Relaxed structures from a DFT study of AlF3 adsorbed on Al-terminated Al3Ti(110)

They can include metastable forms and reference structures, such as a clean host or a free molecule. Learned potentials proposed many of the starting structures, and made any amorphous part.

A slab (Al67F3Ti18), relaxed in rev-vdW-DF2 with the first 48 atoms held:
88
Lattice="10.842 0 0 -2.7105 12.9145 0 0 0 25" pbc="T T F"
Al 1.355 2.152 6
Al 4.066 2.152 6
Al 6.776 2.152 6
Al 9.487 2.152 6
Al -1.355 6.457 6
Al 1.355 6.457 6
Al 4.066 6.457 6
Al 6.776 6.457 6
Al -1.355 10.762 6
Al 1.355 10.762 6
Al 4.066 10.762 6
Al 6.776 10.762 6
Al 0 0 7.355
Ti 2.711 0 7.355
Al 5.421 0 7.355
Ti 8.132 0 7.355
Ti 0 4.305 7.355
Al 2.71 4.305 7.355
Ti 5.421 4.305 7.355
Al 8.132 4.305 7.355
Al 0 8.61 7.355
Ti 2.711 8.61 7.355
Al 5.421 8.61 7.355
Ti 8.131 8.61 7.355
Al 1.355 2.152 8.71
Al 4.066 2.152 8.71
Al 6.776 2.152 8.71
Al 9.487 2.152 8.71
Al -1.355 6.457 8.71
Al 1.355 6.457 8.71
Al 4.066 6.457 8.71
Al 6.776 6.457 8.71
Al -1.355 10.762 8.71
Al 1.355 10.762 8.71
Al 4.066 10.762 8.71
Al 6.776 10.762 8.71
Ti 0 0 10.066
Al 2.711 0 10.066
Ti 5.421 0 10.066
Al 8.132 0 10.066
Al 0 4.305 10.066
Ti 2.71 4.305 10.066
Al 5.421 4.305 10.066
Ti 8.132 4.305 10.066
Ti 0 8.61 10.066
Al 2.711 8.61 10.066
Ti 5.421 8.61 10.066
Al 8.131 8.61 10.066
Al 6.783 2.147 11.431
Al 1.359 2.158 11.405
Al 4.07 2.154 11.387
Al 9.491 2.154 11.381
Al 1.353 6.46 11.411
Al 4.064 6.46 11.413
Al 6.772 6.455 11.412
Al 9.482 6.454 11.408
Al -1.351 10.757 11.403
Al 1.36 10.762 11.388
Al 4.073 10.767 11.433
Al 6.78 10.76 11.378
Ti 2.719 -0.001 12.767
Ti 8.166 0.001 12.771
Ti -0.002 4.303 12.781
Ti 5.415 4.287 12.798
Ti 2.704 8.631 12.798
Ti 8.129 8.608 12.781
Al 0.037 0.001 12.91
Al 5.433 -0.001 12.916
Al 2.704 4.318 12.964
Al 8.124 4.268 13.007
Al -0.008 8.598 12.962
Al 5.414 8.643 13.01
Al 9.525 2.131 13.997
Al 4.031 2.16 14.026
Al 1.321 10.756 14.027
Al 6.812 10.784 13.995
Al 1.356 2.148 14.061
Al 6.768 6.449 14.064
Al 1.355 6.462 14.067
Al 4.065 6.462 14.068
Al 9.479 6.455 14.06
Al -1.355 10.768 14.058
Al 6.733 2.139 14.182
Al 4.023 10.773 14.186
Al 7.978 0 15.527
F 6.867 1.411 15.932
F 4.156 11.506 15.934
F 9.121 0 16.752

A slab (Al67F3Ti18), relaxed in rev-vdW-DF2 with the first 48 atoms held:
88
Lattice="10.842 0 0 -2.7105 12.9145 0 0 0 25" pbc="T T F"
Al 1.355 2.152 6
Al 4.066 2.152 6
Al 6.776 2.152 6
Al 9.487 2.152 6
Al -1.355 6.457 6
Al 1.355 6.457 6
Al 4.066 6.457 6
Al 6.776 6.457 6
Al -1.355 10.762 6
Al 1.355 10.762 6
Al 4.066 10.762 6
Al 6.776 10.762 6
Al 0 0 7.355
Ti 2.711 0 7.355
Al 5.421 0 7.355
Ti 8.132 0 7.355
Ti 0 4.305 7.355
Al 2.71 4.305 7.355
Ti 5.421 4.305 7.355
Al 8.132 4.305 7.355
Al 0 8.61 7.355
Ti 2.711 8.61 7.355
Al 5.421 8.61 7.355
Ti 8.131 8.61 7.355
Al 1.355 2.152 8.71
Al 4.066 2.152 8.71
Al 6.776 2.152 8.71
Al 9.487 2.152 8.71
Al -1.355 6.457 8.71
Al 1.355 6.457 8.71
Al 4.066 6.457 8.71
Al 6.776 6.457 8.71
Al -1.355 10.762 8.71
Al 1.355 10.762 8.71
Al 4.066 10.762 8.71
Al 6.776 10.762 8.71
Ti 0 0 10.066
Al 2.711 0 10.066
Ti 5.421 0 10.066
Al 8.132 0 10.066
Al 0 4.305 10.066
Ti 2.71 4.305 10.066
Al 5.421 4.305 10.066
Ti 8.132 4.305 10.066
Ti 0 8.61 10.066
Al 2.711 8.61 10.066
Ti 5.421 8.61 10.066
Al 8.131 8.61 10.066
Al 6.774 2.148 11.408
Al 9.489 2.149 11.409
Al 1.355 2.156 11.41
Al 4.064 2.155 11.41
Al 1.354 6.463 11.412
Al 4.067 6.462 11.412
Al 6.778 6.453 11.382
Al 9.486 6.454 11.382
Al -1.354 10.764 11.407
Al 1.356 10.763 11.395
Al 4.065 10.763 11.398
Al 6.775 10.764 11.409
Ti 2.71 0 12.79
Ti -0.006 4.313 12.779
Ti 5.427 4.312 12.78
Ti 2.711 8.603 12.794
Ti 8.132 8.608 12.768
Ti 5.423 12.908 12.789
Al 8.131 4.277 12.947
Al -0.013 8.586 12.923
Al 5.435 8.589 12.923
Al 0.001 0.001 12.975
Al 2.711 4.363 13.018
Al 2.711 12.902 12.989
Al 6.813 6.441 14.015
Al 9.45 6.439 14.017
Al 1.341 10.74 14.032
Al 4.083 10.741 14.033
Al 1.356 2.164 14.061
Al 4.068 2.163 14.061
Al 6.772 2.155 14.063
Al 9.49 2.156 14.066
Al 1.271 6.443 14.138
Al 4.149 6.449 14.137
Al -1.357 10.754 14.062
Al 6.781 10.751 14.063
Al 2.707 8.325 15.552
F 1.409 7.064 15.914
F 4.01 7.069 15.914
F 2.704 9.383 16.85

A slab (Al67F3Ti18), relaxed in rev-vdW-DF2 with the first 48 atoms held:
88
Lattice="10.842 0 0 -2.7105 12.9145 0 0 0 25" pbc="T T F"
Al 1.355 2.152 6
Al 4.066 2.152 6
Al 6.776 2.152 6
Al 9.487 2.152 6
Al -1.355 6.457 6
Al 1.355 6.457 6
Al 4.066 6.457 6
Al 6.776 6.457 6
Al -1.355 10.762 6
Al 1.355 10.762 6
Al 4.066 10.762 6
Al 6.776 10.762 6
Al 0 0 7.355
Ti 2.711 0 7.355
Al 5.421 0 7.355
Ti 8.132 0 7.355
Ti 0 4.305 7.355
Al 2.71 4.305 7.355
Ti 5.421 4.305 7.355
Al 8.132 4.305 7.355
Al 0 8.61 7.355
Ti 2.711 8.61 7.355
Al 5.421 8.61 7.355
Ti 8.131 8.61 7.355
Al 1.355 2.152 8.71
Al 4.066 2.152 8.71
Al 6.776 2.152 8.71
Al 9.487 2.152 8.71
Al -1.355 6.457 8.71
Al 1.355 6.457 8.71
Al 4.066 6.457 8.71
Al 6.776 6.457 8.71
Al -1.355 10.762 8.71
Al 1.355 10.762 8.71
Al 4.066 10.762 8.71
Al 6.776 10.762 8.71
Ti 0 0 10.066
Al 2.711 0 10.066
Ti 5.421 0 10.066
Al 8.132 0 10.066
Al 0 4.305 10.066
Ti 2.71 4.305 10.066
Al 5.421 4.305 10.066
Ti 8.132 4.305 10.066
Ti 0 8.61 10.066
Al 2.711 8.61 10.066
Ti 5.421 8.61 10.066
Al 8.131 8.61 10.066
Al 1.354 2.147 11.408
Al 4.068 2.149 11.409
Al 6.777 2.155 11.409
Al 9.486 2.155 11.41
Al -1.354 6.462 11.412
Al 1.357 6.454 11.381
Al 4.066 6.453 11.383
Al 6.776 6.463 11.413
Al -1.356 10.763 11.399
Al 1.354 10.763 11.409
Al 4.068 10.764 11.406
Al 6.778 10.762 11.396
Ti 8.133 0.001 12.79
Ti 0.009 4.311 12.779
Ti 5.418 4.312 12.779
Ti 2.713 8.607 12.768
Ti 8.135 8.603 12.796
Ti 0.004 12.907 12.789
Al 2.713 4.276 12.945
Al 0.016 8.589 12.924
Al 5.411 8.586 12.925
Al 5.425 0.001 12.975
Al 8.135 4.364 13.015
Al -2.708 12.901 12.988
Al 1.397 6.439 14.014
Al 4.032 6.438 14.017
Al -1.335 10.74 14.036
Al 6.765 10.741 14.033
Al 1.354 2.155 14.063
Al 4.072 2.155 14.065
Al 6.781 2.165 14.06
Al 9.493 2.163 14.062
Al -1.266 6.446 14.137
Al 6.694 6.443 14.139
Al 1.363 10.752 14.063
Al 4.067 10.753 14.061
Al 8.136 8.323 15.555
F -1.406 7.062 15.912
F 6.837 7.061 15.913
F 8.135 9.374 16.86
